Relaxed structures: amorphous Al74Hf14Sr12 oxide

A learned potential made each cell by melting and quenching, and DFT then relaxed it at 0 K.

A cell of the glass, with its volume free (Al30Hf6O62Sr5), relaxed in r2SCAN+rVV10:
103
Lattice="10.975 0 0 0 10.975 0 0 0 10.975" pbc="T T T"
Al 7.387 2.884 0.111
O 5.807 3.566 0.315
Al 0.88 4.668 0.304
O 3.8 8.211 0.414
Al 8.074 10.961 0.629
O 8.606 4.059 0.693
O 6.404 10.421 0.827
Hf 2.566 1.725 0.906
O 4.023 0.196 0.972
O 1.009 0.604 0.999
O 3.929 5.402 1.09
Sr 10.163 7.837 1.053
O 1.805 3.534 1.216
O 10.846 5.473 1.527
Al 4.809 4.051 1.648
Al 5.496 0.766 1.897
O 6.97 1.907 1.886
O 9.125 0.633 1.954
Al 10.813 0.114 2.147
Al 9.222 4.987 2.083
O 4.253 2.357 2.229
O 8.404 6.491 2.355
Sr 3.73 8.997 2.742
O 0.067 9.469 2.841
Al 8.434 2.004 2.903
O 9.258 3.586 3.127
O 5.747 7.564 3.288
O 5.312 10.74 3.323
O 4.817 4.453 3.41
Sr 1.438 5.129 3.432
Al 7.502 7.254 3.636
O 0.12 0.893 3.684
O 2.238 2.848 4.005
Al 3.985 2.939 4.002
O 3.122 7.059 4.131
Hf 4.923 6.211 4.426
O 8.373 8.437 4.533
O 8.381 2.039 4.654
O 10.186 5.366 4.727
Al 0.938 1.988 4.76
O 6.926 6.006 4.841
O 2.46 9.623 4.831
Hf 0.349 10.012 4.785
Al 5.59 0.065 4.974
O 4.86 1.717 4.997
Al 9.424 3.732 4.981
O 0.364 8.044 5.596
O 7.157 10.767 5.618
O 10.828 2.932 5.72
O 1.39 0.682 5.822
O 3.914 3.904 5.785
Al 8.505 0.871 5.896
O 1.624 5.869 5.871
O 9.713 10.555 5.909
Al 10.762 6.354 6.034
Hf 2.381 7.868 6.021
O 4.656 10.336 6.34
Al 2.876 10.816 6.281
O 8.298 4.195 6.356
Al 7.579 5.799 6.422
Hf 8.298 8.99 6.433
O 4.17 6.574 6.49
Al 4.536 2.424 6.566
Al 3.007 5.116 6.635
O 8.929 6.882 6.732
O 6.448 8.278 6.881
O 3.306 1.385 7.35
O 2.104 9.601 7.278
O 8.452 1.808 7.409
O 5.845 2.792 7.575
Al 7.504 3.301 7.653
O 6.476 5.661 7.74
Al 5.854 9.905 7.774
O 10.93 6.044 7.853
Al 5.384 7.051 8.028
Sr 0.556 2.367 8.091
O 2.392 4.485 8.121
O 2.218 7.373 8.143
O 7.562 10.356 8.093
O 9.575 8.75 8.19
Al 9.593 7.042 8.427
Al 1.479 5.874 8.749
Al 8.445 0.72 8.797
O 5.251 8.649 8.929
Al 1.973 8.97 8.924
O 10.178 0.441 8.964
Al 3.602 0.781 8.993
O 5.243 0.21 9.05
O 7.919 3.681 9.322
Sr 4.674 4.02 9.319
O 4.429 6.292 9.359
Al 10.18 9.766 9.518
O 2.959 10.246 9.642
O 10.88 4.103 9.913
O 9.143 6.378 9.943
O 2.987 2.083 9.974
O 0.587 8.809 9.956
Al 9.194 4.645 10.087
O 7.885 1.297 10.392
O 1.821 5.989 10.491
Hf 4.816 9.745 10.585
Al 3.568 6.556 10.845
O 9.129 9.747 10.943

A cell of the glass, with its volume free (Al30Hf5O60Sr5), relaxed in r2SCAN+rVV10:
100
Lattice="10.6837 0 0 0 10.6837 0 0 0 10.6837" pbc="T T T"
O 1.696 1.688 0.148
O 5.558 4.832 0.14
O 8.299 6.142 0.249
O 5.982 7.565 0.355
Al 9.335 3.345 0.474
Hf 1.815 5.439 0.455
O 8.398 1.664 0.605
O 0.014 4.586 0.676
Al 4.788 6.369 0.702
O 10.167 7.616 0.919
O 3.109 3.835 1.023
Al 6.719 1.629 1.118
O 1.647 9.706 1.185
Al 6.199 9.166 1.318
Al 10.649 9.295 1.27
Al 2.315 2.322 1.679
Al 8.597 7.157 1.678
O 7.726 8.627 2.029
Al 3.203 10.136 1.952
O 6.665 0.127 2.079
O 9.345 3.44 2.247
O 3.478 1.191 2.285
O 4.196 6.086 2.302
O 4.668 9.065 2.272
O 6.596 2.841 2.412
O 1.467 5.733 2.439
Al 0.189 4.356 2.67
O 9.934 9.827 2.741
O 1.249 2.955 2.868
O 8.449 6.075 2.983
Al 8.219 10.164 3.108
Al 8.158 2.733 3.277
Al 2.888 5.841 3.435
Sr 6.094 5.319 3.619
O 2.818 9.704 3.733
O 8.289 1.146 3.923
Sr 5.284 1.189 3.857
Al 4.346 8.53 4.028
O 10.604 4.846 4.378
Al 9.026 5.522 4.535
O 3.048 7.259 4.545
O 5.815 7.569 4.461
O 8.053 3.949 4.57
O 8.062 9.39 4.73
O 3.076 4.755 4.855
Sr 10.579 8.726 4.881
Sr 1.205 2.779 5.288
O 4.736 9.848 5.325
Al 2.864 10.452 5.327
Al 7.238 7.998 5.419
O 8.566 6.832 5.574
O 3.426 1.512 5.664
O 1.177 0.135 5.766
Al 2.991 6.148 5.944
O 6.183 2.197 5.964
Al 7.273 3.577 6.1
O 6.279 4.988 6.08
Sr 8.071 0.514 6.368
O 2.917 9.315 6.883
O 6.593 8.671 7.046
Al 4.831 9.37 7.067
Hf 4.552 2.067 7.151
O 8.483 2.982 7.154
O 1.715 6.313 7.166
O 4.172 6.526 7.178
O 10.46 9.227 7.282
Al 1.313 10.105 7.442
Al 5.503 5.47 7.512
O 0.565 3.475 7.67
O 5.157 0.316 7.95
O 4.99 3.905 8.182
Al 0.903 5.177 8.274
Al 9.427 3.628 8.433
O 8.594 0.137 8.641
O 1.184 0.734 8.598
O 9.825 5.358 8.635
Hf 2.797 7.587 8.634
O 3.285 2.132 8.732
O 6.58 6.167 8.716
O 4.65 8.544 8.694
Al 9.674 9.429 8.794
Al 1.38 2.438 9.11
Hf 6.684 8.196 9.109
O 1.714 9.126 9.12
O 8.776 8.003 9.213
O 2.09 4.239 9.433
O 0.968 6.586 9.616
O 10.184 2.478 9.702
Al 5.018 0.183 9.766
O 8.133 3.796 9.847
Al 9.298 0.939 10
Al 9.79 6.65 9.962
Hf 4.188 3.396 10.052
Al 7.13 5.176 10.087
Al 1.851 10.598 10.227
O 3.413 6.566 10.318
O 6.396 9.893 10.302
O 10.242 10.167 10.421
O 5.475 1.825 10.497
O 3.619 10.425 10.657

A cell of the glass, with its volume free (Al30Hf6O62Sr5), relaxed in r2SCAN+rVV10:
103
Lattice="10.7897 0 0 0 10.7897 0 0 0 10.7897" pbc="T T T"
O 4.031 5.407 0.089
Al 0.049 10.439 0.072
Al 8.105 3.886 0.154
O 7.27 0.274 0.269
O 1.272 0.913 0.51
Al 6.969 6.649 0.582
O 7.798 8.198 0.575
Al 6.57 9.524 0.668
Al 3.916 7.182 0.871
O 2.799 2.74 1.035
O 1.299 9.209 0.952
O 8.218 5.433 1.125
O 0.249 4.144 1.227
Al 8.741 0.987 1.307
O 8.004 2.632 1.274
O 10.428 7.053 1.299
O 9.602 10.003 1.301
Al 2.723 10.167 1.382
O 5.575 7.07 1.546
Al 9.234 8.322 1.555
Hf 3.034 4.545 1.74
O 2.433 6.507 1.742
Al 9.935 5.411 1.86
Al 1.178 7.734 1.889
O 3.759 8.766 1.85
O 10.198 1.554 2.377
Hf 1.314 1.957 2.446
O 6.24 9.567 2.406
O 4.805 4.27 2.498
O 2.49 0.238 2.922
O 8.063 0.713 3.088
Al 5.085 8.292 3.138
Sr 6.47 2.511 3.163
O 8.683 7.996 3.16
O 2.255 3.579 3.436
O 10.155 5.367 3.567
O 0.837 7.893 3.622
Hf 7.803 9.647 3.82
Al 5.161 5.252 3.892
O 4.447 6.798 3.9
Al 9.765 1.06 4.1
O 6.726 4.707 4.442
Al 0.585 6.278 4.378
O 9.787 10.064 4.39
O 0.711 1.601 4.474
Al 2.897 10.326 4.548
O 6.535 8.164 4.59
O 4.35 9.356 4.599
Sr 8.249 6.394 5.005
Al 2.724 4.123 5.057
Al 0.035 8.822 5.115
O 1.971 5.665 5.167
O 4.416 4.455 5.315
O 8.973 1.748 5.521
O 3.214 0.901 5.568
O 1.653 9.503 5.568
O 6.899 10.508 5.6
O 10.53 7.04 5.729
Al 5.737 9.199 5.741
Al 1.659 1.59 5.938
O 6.184 2.335 5.924
Al 6.314 4.078 6.107
Al 7.513 1.239 6.273
Sr 3.728 6.91 6.264
O 2.252 3.169 6.484
O 8.048 4.397 6.809
O 10.197 9.177 6.856
O 0.852 0.935 7.326
O 7.342 7.196 7.301
Al 0.163 6.478 7.384
O 5.276 8.831 7.362
Sr 4.67 1.097 7.462
O 0.376 4.764 7.503
O 5.721 4.899 7.593
Hf 1.241 9.804 7.638
Sr 9.794 2.618 7.753
O 1.597 7.509 7.816
O 7.601 1.205 8.042
Al 1.888 4.046 7.992
O 3.139 5.305 8.288
O 3.078 10.143 8.323
Hf 7.808 5.568 8.367
Al 9.491 8.645 8.374
O 9.593 6.875 8.459
Al 6.523 8.261 8.56
O 7.982 9.388 8.829
Al 2.316 6.655 9.22
O 3.933 2.613 9.258
Hf 4.829 4.408 9.316
O 0.034 9.485 9.314
O 1.352 3.045 9.405
Al 8.065 0.293 9.467
O 6.519 6.708 9.641
O 9.361 4.202 9.714
Al 3.917 9.512 9.701
O 6.744 4.16 9.896
O 1.136 5.76 10.022
O 5.622 9.213 9.97
O 3.336 7.841 10.057
O 9.56 0.908 10.227
Al 2.592 1.825 10.33
Al 0.293 4.288 10.251
O 3.557 0.124 10.77

A cell of the glass, with its volume free (Al30Hf5O60Sr5), relaxed in r2SCAN+rVV10:
100
Lattice="10.5881 0 0 0 10.5881 0 0 0 10.5881" pbc="T T T"
O 0.358 9.063 0.207
Hf 4.097 2.849 0.45
O 10.001 3.184 0.361
O 2.227 3.669 0.356
O 7.568 5.163 0.593
Al 2.465 5.418 0.669
O 2.057 7.235 0.655
Al 9.395 1.609 0.796
Al 5.862 5.508 0.933
O 6.93 9.569 0.958
O 7.693 1.727 1.122
Al 0.188 7.504 1.105
O 4.098 4.981 1.349
O 9.043 7.516 1.53
Sr 2.293 9.895 1.721
O 3.323 1.625 1.962
O 1.328 5.412 2.135
O 10.296 1.055 2.216
O 5.502 3.277 2.297
Al 5.818 9.665 2.266
Sr 1.192 3.114 2.54
O 4.302 8.836 2.529
O 5.896 6.084 2.7
O 0.885 8.012 2.843
O 5.809 0.716 2.911
Hf 7.327 2.597 2.875
Al 8.225 8.026 2.966
O 8.661 3.963 3.241
Al 4.586 4.878 3.176
Al 4.415 1.969 3.345
Al 1.847 6.586 3.295
O 6.615 8.534 3.409
Al 5.03 7.52 3.516
O 3.54 6.416 3.602
O 9.362 9.228 3.624
Al 9.612 0.336 3.703
O 3.517 3.533 3.805
O 8.074 1.052 4.07
O 8.844 6.834 4.179
Al 10.353 7.858 4.355
Al 8.681 5.118 4.536
Al 6.283 0.69 4.666
O 6.215 2.504 4.669
O 4.324 0.86 4.831
O 0.945 6.553 4.83
O 0.116 0.688 5.097
O 5.087 4.923 5.142
O 1.62 3.576 5.439
O 5.047 7.521 5.442
Al 3.42 4.14 5.516
O 9.949 4.705 5.634
O 7.416 4.921 5.77
Al 0.679 2.176 5.965
Al 6.001 3.568 6.047
Al 1.043 5.208 6.014
O 10.122 8.617 6.012
O 2.534 8.767 5.984
O 6.672 10.32 6.048
Al 6.198 6.21 6.135
O 2.809 5.654 6.307
Al 3.443 7.302 6.258
Al 3.767 1.296 6.434
O 2.022 1.192 6.602
O 4.248 2.987 6.571
Hf 1.067 9.868 6.61
O 7.136 7.632 6.881
O 10.026 2.624 7.131
Al 8.876 7.885 7.082
Al 9.473 4.408 7.33
Hf 5.754 9.16 7.328
Sr 8.336 0.918 7.431
O 6.777 2.767 7.448
O 4.347 0.096 7.592
O 5.829 5.332 7.712
O 9.358 6.331 7.654
O 0.687 4.865 7.82
O 4.238 7.597 7.923
O 0.521 0.056 8.346
O 1.224 7.804 8.308
O 9.031 8.885 8.488
Al 0.241 6.372 8.642
Al 6.721 4.004 8.665
O 8.485 4.226 8.868
O 6.571 9.955 8.91
Sr 1.164 2.66 9.04
Al 4.738 5.806 9.037
Al 4.3 0.449 9.349
O 3.282 1.85 9.477
O 3.043 5.802 9.488
Hf 2.798 7.904 9.506
Al 10.115 9.795 9.488
O 5.421 4.168 9.888
O 8.964 0.511 10.021
O 3.501 9.652 10.078
Sr 7.666 7.685 10.168
O 10.294 6.069 10.31
O 5.461 6.783 10.311
O 5.51 1.243 10.383
Al 7.054 0.375 10.516
Al 9.103 4.668 10.551

A cell of the glass, with its volume free (Al30Hf6O62Sr5), relaxed in r2SCAN+rVV10:
103
Lattice="10.8327 0 0 0 10.8327 0 0 0 10.8327" pbc="T T T"
O 0.343 8.286 0.181
Al 6.941 8.753 0.424
Hf 1.568 9.96 0.433
Al 6.419 0.825 0.572
O 10.581 0.553 0.775
Hf 4.045 6.95 0.835
O 3.086 8.641 0.786
O 5.98 7.361 0.89
O 2.908 5.181 0.953
O 8.382 9.627 1.007
O 6.048 2.5 1.085
O 10.626 5.643 1.124
Al 4.596 3.426 1.204
O 5.956 10.096 1.26
O 9.026 3.283 1.369
Al 1.285 4.61 1.38
Al 10.314 2.049 1.653
O 5.251 4.95 1.817
O 2.378 0.259 2
O 0.945 2.979 1.981
Al 9.307 4.889 2.101
O 8.149 6.102 2.097
O 7.601 0.997 2.156
Al 7.479 2.701 2.164
Sr 9.585 8.128 2.456
O 3.602 3.029 2.636
Hf 6.412 6.447 2.845
Al 7.389 10.235 2.846
O 4.136 6.973 2.866
O 1.811 5.334 3.118
O 6.96 8.415 3.102
Sr 4.137 9.593 3.062
O 10.083 1.919 3.418
Hf 2.001 1.611 3.452
Hf 3.764 4.922 3.454
O 7.575 3.687 3.556
O 10.157 5.043 3.671
O 8.962 10.021 3.772
O 0.561 7.82 4.039
Al 0.734 6.107 4.214
O 0.75 0.021 4.287
Al 10.383 3.416 4.325
O 6.19 10.351 4.342
O 5.479 5.37 4.359
Al 9.753 0.561 4.551
O 3.306 1.312 4.898
O 1.138 3.002 4.898
O 7.544 6.901 5.042
Al 6.875 8.619 4.956
Al 1.11 9.227 4.95
O 8.173 1.355 5.144
Al 7.514 3.083 5.219
O 2.837 9.281 5.281
O 3.431 4.051 5.448
O 5.944 2.142 5.66
O 9.365 3.488 5.726
O 5.37 7.837 5.652
Al 6.791 0.465 5.792
Al 6.101 6.082 5.809
Al 4.245 2.469 5.859
O 0.926 5.619 5.873
Al 1.785 4.112 6.203
O 7.616 9.616 6.22
O 7.129 4.51 6.287
O 10.256 0.854 6.443
Al 4.055 8.718 6.416
O 0.281 9.254 6.511
Sr 9.239 5.921 6.564
Al 9.989 2.486 7.033
Sr 2.105 0.449 7.127
O 5.139 5.543 7.274
Hf 9.326 9.917 7.271
O 4.745 10.06 7.317
O 0.671 3.327 7.484
O 3.174 7.666 7.494
O 3.818 2.2 7.579
O 7.142 0.604 7.74
O 9.139 8.007 7.848
Al 6.546 4.648 7.943
Al 3.73 6.158 8.033
O 2.44 4.911 8.197
O 9.01 2.818 8.388
O 7.467 5.987 8.46
Sr 1.032 8.149 8.468
Al 5.929 10.328 8.554
Al 7.643 1.919 8.85
O 6.287 3.122 8.783
Al 0.729 4.506 8.813
Al 7.91 7.548 9.002
Al 4.739 2.239 9.056
O 10.709 6 9.086
O 9.71 10.338 9.122
O 6.738 8.941 9.418
O 1.921 10.313 9.44
O 5.366 0.728 9.777
O 3.99 6.087 9.765
Al 2.971 4.602 10.049
O 4.002 3.207 10.347
O 7.885 1.071 10.379
O 1.298 4.033 10.373
Al 10.227 6.791 10.617
O 8.584 7.384 10.594
Al 9.192 10.732 10.721
